Relaxed structures: amorphous SiO2/HfO2 with an oxide layer of 75% P and 25% Mg

Each slab has the added oxide between SiO2 below and HfO2 above. Learned potentials melted, quenched and relaxed it. DFT then relaxed only its middle, for up to 12 steps.

A slab (Hf24Mg2O113P6Si24), relaxed in r2SCAN:
169
Lattice="10.5 0 0 0 10.5 0 0 0 30" pbc="T T F"
O 4.682 3.587 5.37
O 5.248 6.187 5.448
O 3.889 1.062 5.455
O 7.399 4.626 5.482
O 4.439 8.883 5.545
O 2.062 2.992 5.807
O 0.279 1.008 5.887
Si 5.783 4.693 5.866
Si 3.622 2.554 6.094
O 9.86 3.636 6.059
O 8.658 9.953 6.143
O 9.553 6.292 6.217
Si 5.192 7.603 6.243
Si 4.602 10.347 6.252
O 6.201 0.14 6.42
Si 0.587 2.57 6.379
Si 8.778 4.847 6.383
O 6.732 8.081 6.52
O 0.325 8.695 6.654
Si 10.162 10.208 6.684
Si 7.301 9.563 6.922
Si 10.303 7.266 7.308
O 5.727 4.439 7.458
O 4.367 7.405 7.613
O 3.867 2.398 7.713
O 4.069 10.345 7.797
O 8.222 4.952 7.93
O 1.017 6.368 7.924
O 0.714 2.523 7.995
O 10.142 0.188 8.239
O 7.586 9.566 8.525
Si 6.739 4.906 8.616
O 9.318 7.638 8.552
Si 4.22 1.172 8.739
Si 10.347 1.604 9.006
Si 4.479 6.776 9.086
O 5.971 6.185 9.238
O 8.932 2.352 9.275
O 3.243 5.732 9.257
O 5.697 1.343 9.423
Si 1.637 5.982 9.365
Si 8.493 8.637 9.504
O 6.861 3.904 9.843
O 3.24 0.859 10.007
O 0.947 4.683 10.061
O 4.29 7.932 10.22
O 1.343 7.25 10.341
O 0.588 1.442 10.405
Si 8.151 3.16 10.442
O 7.49 7.869 10.535
O 9.491 9.438 10.5
Si 6.161 1.184 10.992
O 9.08 4.279 11.163
O 6.49 10.143 11.318
O 7.458 2.054 11.407
Si 0.167 4.486 11.49
Si 3.487 0.753 11.616
Si 4.132 8.17 11.805
Si 6.978 8.693 11.841
O 4.857 1.582 11.887
Si 0.674 1.567 12.038
Si 1.308 7.206 11.965
Si 9.715 9.447 12.12
O 3.797 9.727 12.2
O 0.55 3.16 12.305
O 2.196 1.194 12.426
O 0.582 5.798 12.378
O 2.896 7.295 12.416
O 10.102 0.452 12.532
O 5.629 7.986 12.484
O 0.443 8.448 12.51
O 8.303 8.913 12.765
Mg 4.665 9.811 14.432
O 4.255 1.188 14.625
O 0.204 1.84 14.611
O 6.499 9.474 14.951
O 3.824 8.29 15.286
O 8.462 2.745 15.373
O 5.927 2.874 15.376
O 3.437 3.457 15.546
P 4.384 2.292 15.63
P 10.124 2.621 15.698
O 8.879 9.204 15.735
O 5.404 6.345 15.825
O 0.149 4.029 15.936
P 7.231 3.297 16.144
Mg 1.967 4.592 16.24
O 7.357 4.805 16.216
P 4.197 7.191 16.223
P 7.356 9.379 16.174
O 0.792 9.413 16.257
O 3.008 6.241 16.599
P 10.104 8.664 16.64
O 10.184 7.109 16.659
O 7.16 8.081 16.984
O 7.216 0.093 17.062
O 4.344 1.707 17.052
O 10.136 1.901 17.08
O 7.148 2.753 17.547
Hf 6.692 6.235 17.493
O 4.575 7.664 17.697
O 9.616 8.802 18.17
O 1.521 5.151 18.464
O 5.228 5.288 18.582
O 8.513 5.658 18.596
O 1.73 10.406 18.636
Hf 10.365 6.729 18.73
O 5.165 10.276 18.697
Hf 3.487 0.987 18.798
Hf 6.744 1.178 18.829
Hf 3.287 6.414 18.816
O 1.687 7.65 18.755
Hf 0.116 1.238 18.882
O 8.681 0.614 19.125
O 2.007 2.382 19.153
O 4.828 2.252 19.609
O 7.046 8.113 19.795
O 10.156 2.939 19.905
O 7.17 2.898 20.037
Hf 1.452 4.007 20.129
Hf 8.683 9.303 20.116
Hf 5.384 4.048 20.196
Hf 8.58 4.295 20.154
Hf 5.327 9.019 20.218
Hf 1.687 9.097 20.184
O 3.654 7.83 20.253
O 10.26 7.979 20.375
O 3.373 4.992 20.473
O 0.09 0.017 20.642
O 10.416 5.372 20.577
O 3.387 10.454 20.64
O 6.832 0.03 20.677
O 6.904 5.324 20.744
O 1.674 4.114 22.291
O 5.173 4.114 22.291
O 8.668 4.116 22.294
O 1.683 9.365 22.287
O 5.184 9.364 22.292
O 8.679 9.366 22.288
O 1.676 1.394 22.481
O 5.177 1.392 22.488
O 8.676 1.397 22.485
O 1.677 6.643 22.485
O 5.179 6.644 22.487
O 8.678 6.644 22.486
Hf 3.426 0.28 22.771
Hf 6.927 0.28 22.774
Hf 10.426 0.281 22.767
Hf 3.427 5.53 22.772
Hf 6.926 5.529 22.775
Hf 10.426 5.53 22.774
Hf 1.674 2.865 23.874
Hf 5.173 2.868 23.876
Hf 8.673 2.866 23.878
Hf 1.68 8.118 23.873
Hf 5.181 8.117 23.878
Hf 8.68 8.117 23.875
O 3.422 4.165 24.248
O 10.419 4.162 24.248
O 3.431 9.416 24.248
O 10.429 9.413 24.24
O 3.421 1.722 24.297
O 6.925 1.719 24.302
O 10.426 1.719 24.298
O 6.917 4.162 24.252
O 3.429 6.973 24.297
O 6.931 6.97 24.302
O 10.431 6.971 24.301
O 6.932 9.413 24.25

A slab (Hf24Mg2O113P6Si24), relaxed in r2SCAN:
169
Lattice="10.5 0 0 0 10.5 0 0 0 30" pbc="T T F"
O 6.951 3.549 5.33
O 6.337 0.711 5.4
O 4.456 2.57 5.701
O 8.089 6.135 5.656
O 9.718 8.455 5.713
Si 6.037 2.273 5.841
O 7.079 8.586 5.882
O 1.895 8.942 5.864
O 0.237 0.528 6.007
Si 8.378 7.651 6.248
O 2.039 2.406 6.337
Si 7.242 4.876 6.302
Si 0.393 9.435 6.306
Si 6.135 9.835 6.321
O 3.613 6.975 6.392
O 4.548 9.423 6.372
O 5.799 5.492 6.696
Si 3.227 8.515 6.719
O 9.952 2.892 6.828
Si 0.662 1.818 6.913
Si 3.451 2.865 6.956
O 3.433 4.455 7.238
Si 4.321 5.8 7.262
O 6.229 2.314 7.439
O 8.01 4.345 7.647
O 8.595 7.397 7.835
O 6.647 10.227 7.819
O 0.296 9.447 7.919
Si 8.977 3.139 8.111
O 2.76 8.645 8.293
Si 6.831 1.205 8.44
O 3.767 2.085 8.374
O 0.946 1.65 8.524
O 8.358 1.677 8.542
O 4.397 6.359 8.758
Si 1.286 8.733 8.981
O 0.512 7.299 9.157
Si 9.378 7.476 9.245
O 9.809 3.434 9.47
O 5.929 1.472 9.772
Si 4.594 2.432 9.826
O 4.956 4.032 9.784
Si 0.33 2.215 9.896
O 9.144 8.96 9.931
Si 4.403 5.533 10.148
O 8.872 6.242 10.157
O 1.191 9.51 10.391
O 1.56 2.924 10.634
O 2.833 5.366 10.585
O 10.097 1.014 10.73
Si 10.156 9.893 10.842
O 5.341 6.443 11.139
Si 1.797 4.363 11.349
O 3.988 2.181 11.366
O 0.309 4.908 11.546
Si 9.32 5.525 11.548
O 8.089 4.545 11.98
O 7.425 8.062 12.156
O 9.788 9.393 12.331
Si 6.074 7.154 12.413
O 5.313 4.012 12.463
O 9.579 6.701 12.633
Si 3.971 3.156 12.726
O 2.592 4.011 12.713
Si 8.906 8.128 12.832
Si 6.803 4.421 13.022
O 5.067 8.248 13.051
O 6.537 5.986 13.456
O 5.534 0.311 14.022
O 7.099 3.266 14.063
O 3.885 2.655 14.324
Si 5.311 9.265 14.288
O 8.21 0.126 14.506
O 8.934 8.268 14.468
Hf 6.744 1.564 15.099
O 6.637 8.682 15.133
O 4.018 8.942 15.201
P 8.068 9.314 15.24
O 4.448 4.737 15.665
O 1.62 8.436 15.736
P 4.136 3.268 15.799
O 8.439 2.489 16.101
O 5.351 2.474 16.284
P 3.017 8.554 16.29
O 10.488 0.904 16.391
O 0.206 3.419 16.494
O 1.488 5.689 16.589
O 8.717 9.232 16.644
O 6.793 0.306 16.668
O 9.481 5.634 16.683
P 9.72 2.116 16.774
O 2.989 3.037 16.81
Mg 0.261 9.418 16.753
P 0.322 4.883 17.023
Mg 5.242 5.827 17.027
O 7.128 6.36 17.012
O 3.537 7.259 16.99
O 3.015 9.701 17.307
P 8.393 6.218 17.764
O 9.361 2.159 18.294
Hf 7.406 9.998 18.305
O 8.979 7.443 18.416
O 5.89 4.393 18.535
O 0.917 8.484 18.548
O 6.066 8.629 18.533
O 0.524 4.773 18.56
Hf 2.142 6.65 18.628
O 3.744 1.213 18.786
O 8.436 5.035 18.782
O 1.261 1.221 18.856
Hf 2.582 2.839 18.919
O 6.697 1.333 18.986
Hf 7.457 3.157 19.057
O 3.282 5.057 19.055
Hf 2.475 10.012 19.238
O 3.326 7.939 19.547
O 9.143 10.089 19.602
Hf 10.28 1.39 20.204
Hf 10.089 8.269 20.198
Hf 5.092 1.242 20.299
Hf 4.942 4.73 20.256
Hf 5.167 8.414 20.279
Hf 9.957 4.959 20.411
O 3.839 2.983 20.482
O 8.957 3.109 20.489
O 1.063 6.543 20.469
O 1.076 3.079 20.61
O 3.889 10.097 20.649
O 6.332 3.167 20.749
O 5.844 6.529 20.674
O 9.061 6.638 20.83
O 0.977 10.017 20.755
O 6.4 10.045 20.769
O 5.166 1.324 22.389
O 10.418 1.323 22.382
O 5.167 4.823 22.39
O 10.418 4.824 22.384
O 5.168 8.322 22.389
O 10.418 8.323 22.384
O 2.445 1.318 22.584
O 7.693 1.318 22.585
O 2.445 4.819 22.583
O 7.694 4.819 22.584
O 2.446 8.319 22.581
O 7.696 8.318 22.585
Hf 1.333 3.068 22.867
Hf 6.581 3.069 22.873
Hf 1.333 6.568 22.867
Hf 6.582 6.568 22.873
Hf 1.333 10.068 22.868
Hf 6.582 10.067 22.874
Hf 3.918 1.317 23.974
Hf 9.17 1.318 23.968
Hf 3.917 4.818 23.973
Hf 9.169 4.818 23.969
Hf 3.917 8.317 23.972
Hf 9.17 8.316 23.971
O 5.214 3.07 24.347
O 10.465 3.07 24.34
O 5.213 6.571 24.347
O 10.466 6.571 24.341
O 5.213 10.07 24.346
O 10.465 10.072 24.341
O 2.772 3.069 24.395
O 8.025 3.069 24.395
O 2.772 6.568 24.394
O 8.024 6.567 24.398
O 2.773 10.068 24.396
O 8.025 10.068 24.396

A slab (Hf24Mg2O113P6Si24), relaxed in r2SCAN:
169
Lattice="10.5 0 0 0 10.5 0 0 0 30" pbc="T T F"
O 7.549 8.555 5.278
O 10.416 8.448 5.415
O 9.002 6.321 5.459
O 5.518 10.246 5.622
O 6.22 2.295 5.809
Si 8.935 7.883 5.819
O 3.552 1.296 5.919
O 8.865 1.651 6.002
O 2.268 9.375 6.031
O 0.997 1.225 6.148
O 2.024 6.709 6.072
O 0.493 4.634 6.218
Si 5.123 1.172 6.3
O 8.237 4.099 6.269
Si 1.264 8.144 6.318
Si 6.49 9.203 6.357
Si 7.66 2.62 6.521
Si 9.44 5.14 6.487
Si 2.34 0.419 6.553
Si 1.809 5.321 6.938
Si 10.136 1.412 6.973
O 3.163 4.462 7.24
O 5.609 8.139 7.212
O 8.773 8.165 7.427
O 7.305 10.165 7.405
O 9.89 0.076 7.851
O 5.156 1.197 7.937
O 0.75 8.021 7.867
O 10.246 2.674 8.001
O 9.471 5.821 7.965
O 7.465 2.416 8.125
Si 8.641 9.618 8.129
O 2.434 0.303 8.163
O 1.423 5.681 8.491
O 5.323 3.706 8.637
Si 4.047 4.688 8.632
O 4.529 6.225 8.644
Si 0.167 6.698 8.664
Si 5.025 7.752 8.688
Si 6.013 2.256 8.834
O 3.753 8.69 9.105
Si 2.84 9.983 9.486
Si 10.315 2.831 9.592
O 6.264 7.842 9.74
O 8.425 9.43 9.7
O 3.302 4.318 10.022
O 1.347 2.553 10.067
O 10.327 7.131 10.148
O 9.921 4.282 10.239
O 9.322 1.777 10.312
O 1.475 9.694 10.35
O 3.733 0.431 10.447
O 6.185 1.783 10.362
Si 7.328 8.664 10.631
Si 2.34 3.473 10.98
O 6.506 9.791 11.409
O 8.258 7.803 11.642
Si 6.386 0.866 11.696
Si 9.821 7.363 11.662
Si 10.319 4.472 11.823
Si 9.288 1.671 11.933
O 1.439 4.459 11.902
Si 1.01 9.898 11.907
Si 3.546 0.917 11.981
O 3.089 2.469 11.996
O 10.376 0.515 12.277
O 0.323 8.468 12.339
O 7.773 1.344 12.401
O 9.841 5.904 12.404
O 5.043 0.949 12.63
O 9.714 3.135 12.565
O 2.398 10.436 12.649
O 5.401 6.947 13.048
P 5.956 7.162 14.371
O 6.888 5.731 14.707
O 6.844 8.322 14.718
O 6.911 1.132 15.131
O 4.922 7.048 15.571
O 7.642 3.53 15.687
O 5.223 2.943 15.882
P 7.466 5.057 15.943
Mg 6.511 9.829 15.875
P 6.573 2.284 16.012
O 8.873 5.628 16.213
O 4.67 10.254 16.577
Mg 3.697 3.077 16.998
O 10.18 7.697 17.037
O 2.7 1.345 17.107
O 6.58 5.277 17.179
O 2.39 9.311 17.236
O 3.326 5.017 17.333
P 3.383 10.468 17.3
P 9.834 6.313 17.36
Hf 4.688 6.416 17.393
O 6.847 1.865 17.454
O 0.461 5.286 17.452
O 7.314 8.928 17.552
O 8.954 6.211 18.683
O 3.504 7.346 18.696
O 8.654 0.262 18.798
O 3.622 0.071 18.903
Hf 1.927 4.986 18.92
P 7.673 9.533 18.863
O 3.244 3.173 18.973
O 5.841 6.662 19.103
O 8.409 3.486 19.15
Hf 1.938 8.636 19.184
O 0.767 3.312 19.255
O 5.88 3.52 19.307
O 0.869 10.422 19.263
O 1.041 6.869 19.412
O 6.402 10.297 19.433
Hf 1.979 1.645 19.511
Hf 7.181 1.872 19.461
Hf 7.153 5.133 19.511
O 8.402 8.701 19.968
O 3.302 5.248 20.486
Hf 9.893 6.801 20.634
Hf 4.503 6.994 20.639
Hf 9.843 10.476 20.616
Hf 9.758 3.444 20.674
Hf 4.416 3.452 20.681
Hf 4.669 10.323 20.721
O 3.197 8.762 20.759
O 8.598 1.656 20.918
O 3.303 1.596 20.974
O 8.503 5.276 20.985
O 0.579 1.64 21.122
O 5.808 1.668 21.077
O 0.518 5.129 21.108
O 0.315 8.66 21.102
O 5.78 5.201 21.176
O 5.694 8.61 21.207
O 4.608 3.412 22.797
O 9.86 3.415 22.787
O 4.609 6.909 22.797
O 9.86 6.907 22.787
O 4.613 10.409 22.795
O 9.863 10.407 22.787
O 1.887 3.403 22.989
O 7.135 3.408 22.992
O 1.888 6.903 22.991
O 7.136 6.906 22.992
O 1.89 10.404 22.986
O 7.137 10.406 22.988
Hf 0.778 1.653 23.271
Hf 6.025 1.656 23.281
Hf 0.774 5.154 23.274
Hf 6.022 5.157 23.282
Hf 0.777 8.652 23.272
Hf 6.026 8.657 23.28
Hf 3.358 3.402 24.381
Hf 8.612 3.407 24.375
Hf 3.359 6.902 24.381
Hf 8.613 6.905 24.376
Hf 3.36 10.403 24.378
Hf 8.614 10.405 24.372
O 9.907 1.659 24.741
O 9.906 5.159 24.748
O 9.908 8.655 24.743
O 2.213 1.651 24.802
O 4.655 1.656 24.752
O 7.468 1.656 24.802
O 2.212 5.151 24.804
O 4.653 5.157 24.755
O 7.466 5.156 24.805
O 2.213 8.655 24.802
O 4.655 8.655 24.752
O 7.467 8.658 24.803

A slab (Hf24Mg2O113P6Si24), relaxed in r2SCAN:
169
Lattice="10.5 0 0 0 10.5 0 0 0 30" pbc="T T F"
O 6.747 2.186 5.449
O 5.884 4.93 5.363
O 7.482 9.965 5.515
O 4.007 6.961 5.648
O 6.456 7.503 5.661
O 4.28 2.982 5.812
O 2.395 1.121 5.931
O 2.08 8.963 5.856
Si 5.82 3.424 6.019
O 1.711 3.65 6.015
O 1.597 6.34 5.985
Si 5.43 6.338 6.091
Si 7.099 0.85 6.316
Si 2.645 7.499 6.337
Si 7.484 8.54 6.327
O 9.919 5.189 6.435
O 8.898 7.745 6.374
Si 2.865 2.581 6.452
Si 1.023 4.974 6.626
Si 1.762 10.338 6.686
O 0.201 0.15 7.015
O 5.765 0.5 7.215
O 8.332 1.097 7.336
Si 9.241 6.435 7.264
O 6.34 3.605 7.56
O 5.428 6.012 7.706
O 2.886 7.628 7.942
O 7.07 8.876 7.875
O 7.943 5.783 7.955
Si 9.657 0.679 8.146
O 3.097 2.569 8.051
O 2.472 10.2 8.13
O 1.308 4.886 8.228
Si 6.574 5.019 8.342
O 10.321 6.966 8.385
Si 6.027 9.979 8.466
O 10.076 2.051 8.94
Si 3.154 8.936 8.864
O 4.735 9.194 8.994
Si 0.303 5.627 9.25
O 9.606 10.014 9.306
O 6.771 0.244 9.636
Si 3.537 2.501 9.579
O 9.606 4.548 9.589
O 6.436 5.116 9.926
O 5.008 3.091 9.974
Si 9.459 3.012 10.143
O 3.673 1.01 10.23
O 2.525 8.692 10.31
O 7.991 2.37 10.526
O 2.463 3.336 10.48
O 0.949 6.162 10.627
Si 9.732 9.74 10.914
Si 7.252 0.947 10.989
Si 5.64 4.205 11.004
O 9.711 8.122 11.32
O 0.706 10.233 11.471
O 8.502 0.062 11.599
O 10.213 3.228 11.602
O 4.203 4.848 11.692
Si 2.066 9.336 11.714
Si 4.209 0.947 11.79
Si 0.36 7.073 11.829
O 5.851 1.036 11.85
Si 3.042 3.708 11.967
O 6.505 4.089 12.307
O 3.314 10.173 12.36
O 3.664 2.304 12.546
O 1.52 7.985 12.529
Si 0.199 4.187 12.796
O 10.23 5.839 12.834
O 1.807 4.236 12.872
O 6.462 9.275 13.12
Mg 5.608 5.496 13.339
O 7.31 6.817 13.321
P 6.396 7.991 13.804
O 5.097 7.296 14.121
O 10.098 3.501 14.164
O 4.379 4.469 14.39
Mg 8.867 6.437 14.364
O 7.259 8.216 15.322
P 9.336 3.615 15.535
O 10.007 7.437 15.515
O 3.567 10.088 15.548
O 8.649 4.945 15.562
O 8.335 2.459 15.7
O 2.859 2.927 15.732
P 4.128 3.802 15.675
O 5.18 2.645 15.993
O 1.513 8.735 15.963
O 6.499 0.023 16.114
P 7.463 9.383 16.304
O 8.901 9.968 16.363
P 2.958 9.089 16.531
O 10.392 3.414 16.642
P 0.537 7.619 16.553
Hf 3.593 1.284 16.759
O 3.672 7.79 16.768
O 4.167 4.794 16.857
O 1.339 6.375 16.913
Hf 6.871 1.986 17.047
O 7.403 8.715 17.736
O 2.73 9.996 17.764
O 10.492 8.218 17.894
Hf 3.114 6.11 17.973
O 5.112 1.182 18.082
O 2.334 1.91 18.134
O 6.898 3.663 18.097
Hf 9.235 10.16 18.39
Hf 0.518 3.062 18.519
O 7.729 0.918 18.573
O 2.035 4.449 18.681
O 0.157 0.958 18.808
O 5.196 7.75 19.039
O 2.33 7.681 19.144
O 9.441 3.832 19.401
Hf 7.085 7.959 19.624
Hf 2.167 0.772 19.826
Hf 7.591 4.111 19.837
O 9.023 8.701 19.826
O 3.882 5.753 19.916
Hf 5.503 0.911 20.025
Hf 0.435 7.784 20.01
O 3.825 10.072 20.202
O 3.872 2.226 20.257
Hf 3.855 8.062 20.343
Hf 3.032 4.028 20.407
O 7.135 6.057 20.352
O 1.382 2.621 20.534
O 6.593 2.54 20.621
O 1.223 9.54 20.587
O 6.423 9.588 20.581
O 1.044 6.064 20.684
O 5.05 0.814 22.218
O 10.298 0.817 22.216
O 5.045 4.303 22.22
O 10.294 4.304 22.227
O 5.048 7.804 22.214
O 10.297 7.803 22.216
O 2.323 0.807 22.407
O 7.573 0.81 22.415
O 2.319 4.303 22.42
O 7.57 4.307 22.423
O 2.319 7.801 22.405
O 7.57 7.808 22.411
Hf 1.203 2.554 22.706
Hf 6.455 2.558 22.708
Hf 1.202 6.051 22.705
Hf 6.455 6.056 22.703
Hf 1.207 9.555 22.693
Hf 6.457 9.559 22.701
Hf 3.789 0.804 23.798
Hf 9.042 0.808 23.801
Hf 3.79 4.302 23.803
Hf 9.038 4.306 23.809
Hf 3.788 7.801 23.793
Hf 9.039 7.807 23.798
O 2.639 2.55 24.232
O 5.079 2.556 24.177
O 7.891 2.557 24.237
O 10.331 2.554 24.18
O 2.64 6.057 24.229
O 5.078 6.055 24.17
O 7.889 6.062 24.231
O 10.329 6.059 24.177
O 2.64 9.552 24.218
O 5.078 9.555 24.165
O 7.891 9.557 24.229
O 10.33 9.559 24.16

A slab (Hf24Mg2O113P6Si24), relaxed in r2SCAN:
169
Lattice="10.5 0 0 0 10.5 0 0 0 30" pbc="T T F"
O 0.84 8.941 5.323
O 9.098 7.178 5.566
O 5.346 7.885 5.642
O 3.725 9.862 5.587
O 8.989 4.465 5.828
O 6.382 10.398 5.777
O 1.665 0.791 5.89
O 8.192 1.866 5.983
O 4.191 5.452 6.019
O 6.791 5.821 6.043
Si 2.143 9.735 6.028
O 2.261 3.598 6.055
Si 9.937 8.491 6.102
Si 5.168 9.394 6.21
O 8.937 9.77 6.192
Si 8.383 5.905 6.312
Si 5.375 6.476 6.441
Si 7.77 0.373 6.491
Si 1.586 2.216 6.652
Si 9.028 3.075 6.68
Si 2.922 4.879 6.846
O 0.037 2.566 6.858
O 1.899 6.135 7.085
O 2.336 8.826 7.389
O 10.449 7.977 7.557
O 5.347 9.317 7.839
O 8.534 5.994 7.938
Si 1.474 7.513 7.865
O 2.355 1.893 8.039
O 5.153 6.781 8.038
O 7.542 0.557 8.087
O 8.458 3.424 8.178
O 3.437 4.273 8.277
Si 8.52 4.809 9.048
Si 5.214 8.133 8.953
Si 2.932 2.97 9.092
O 9.855 1.192 9.21
O 1.452 7.217 9.444
Si 8.22 1.02 9.47
O 3.846 8.379 9.753
O 9.866 4.826 9.947
O 4.07 2.21 9.971
O 1.713 3.274 10.087
O 7.313 5.055 10.092
O 6.383 8.153 10.092
O 7.282 2.102 10.275
O 0.404 9.383 10.53
Si 10.189 0.321 10.593
O 8.572 10.471 10.714
Si 0.958 7.883 10.838
Si 3.568 8.822 11.287
O 3.408 10.431 11.322
Si 3.881 1.469 11.42
Si 10.179 5.204 11.498
O 0.385 1.437 11.553
Si 1.349 2.768 11.594
O 10.496 6.791 11.565
Si 7.293 5.128 11.719
Si 6.294 8.062 11.741
Si 6.73 2.224 11.805
O 2.233 8.098 11.788
O 5.35 1.461 12.077
O 0.718 4.163 12.149
O 6.529 3.785 12.216
O 6.765 6.567 12.178
O 4.756 8.233 12.18
O 2.761 2.302 12.253
O 8.798 4.877 12.344
O 7.055 9.275 12.454
O 7.819 1.53 12.843
Si 7.762 10.396 13.368
O 9.317 9.946 13.457
Mg 8.833 3.057 14.069
O 0.188 2.656 14.262
O 1.004 9.086 14.263
P 10.089 9.263 14.708
O 4.633 9.82 14.732
O 7.011 0.11 14.766
Mg 2.679 9.874 15.003
O 9.325 8.028 15.136
O 1.907 1.118 15.288
O 7.738 3.681 15.444
P 0.932 2.223 15.521
P 5.827 9.928 15.652
O 9.861 10.312 15.8
O 1.858 3.502 15.961
O 7.95 6.072 16.101
O 6.446 8.583 16.05
P 7.772 4.647 16.617
O 10.446 2.095 16.683
O 2.755 9.057 16.724
O 5.611 0.396 16.8
Hf 8.192 7.893 17.001
O 3.976 3.801 17.305
P 2.505 3.685 17.398
O 8.989 4.341 17.531
O 6.518 4.592 17.483
Hf 9.666 0.176 17.775
O 1.75 4.905 18.005
P 2.543 9.721 18.029
O 7.83 9.798 17.992
O 9.913 8.502 18.132
O 3.385 0.475 18.302
O 1.928 2.566 18.315
O 1.096 10.237 18.256
Hf 10.433 3.682 18.735
O 7.697 6.977 18.727
O 6.938 2.115 18.806
Hf 5.478 0.714 18.878
O 9.78 1.792 18.983
Hf 5.344 4.182 19.076
O 5.517 9.174 19.063
O 2.712 8.702 19.198
O 10.429 5.582 19.537
O 4.444 2.479 19.616
O 3.951 5.522 19.643
Hf 0.277 8.897 20.011
Hf 7.583 8.867 19.973
Hf 2.043 5.558 20.106
O 9.228 10.243 20.097
Hf 2.658 1.684 20.211
Hf 8.229 1.833 20.25
Hf 8.512 5.74 20.243
O 9.098 3.712 20.321
O 6.76 0.292 20.647
O 1.545 3.638 20.604
O 6.611 4.275 20.58
Hf 4.33 8.764 20.555
O 1.324 0.245 20.735
O 4.129 0.202 20.663
O 9.18 7.639 20.661
O 1.422 7.343 20.778
O 6.167 7.574 20.822
O 2.618 2.068 22.344
O 7.866 2.079 22.335
O 2.62 5.574 22.342
O 7.87 5.565 22.335
O 2.616 9.07 22.343
O 7.864 9.067 22.335
O 0.092 2.072 22.53
O 5.34 2.072 22.53
O 0.095 5.573 22.535
O 5.343 5.571 22.528
O 0.09 9.072 22.529
O 5.339 9.072 22.531
Hf 1.209 0.322 22.826
Hf 6.456 0.322 22.818
Hf 1.212 3.822 22.826
Hf 6.463 3.821 22.821
Hf 1.211 7.323 22.828
Hf 6.458 7.322 22.818
Hf 3.877 2.07 23.926
Hf 9.124 2.071 23.919
Hf 3.88 5.57 23.924
Hf 9.124 5.569 23.922
Hf 3.874 9.07 23.927
Hf 9.123 9.07 23.919
O 2.583 0.32 24.297
O 7.833 0.323 24.284
O 10.273 0.321 24.348
O 2.588 3.823 24.296
O 5.03 3.82 24.348
O 7.836 3.823 24.297
O 10.277 3.819 24.35
O 2.586 7.323 24.299
O 5.028 7.32 24.347
O 7.834 7.319 24.287
O 5.026 0.321 24.35
O 10.275 7.323 24.351
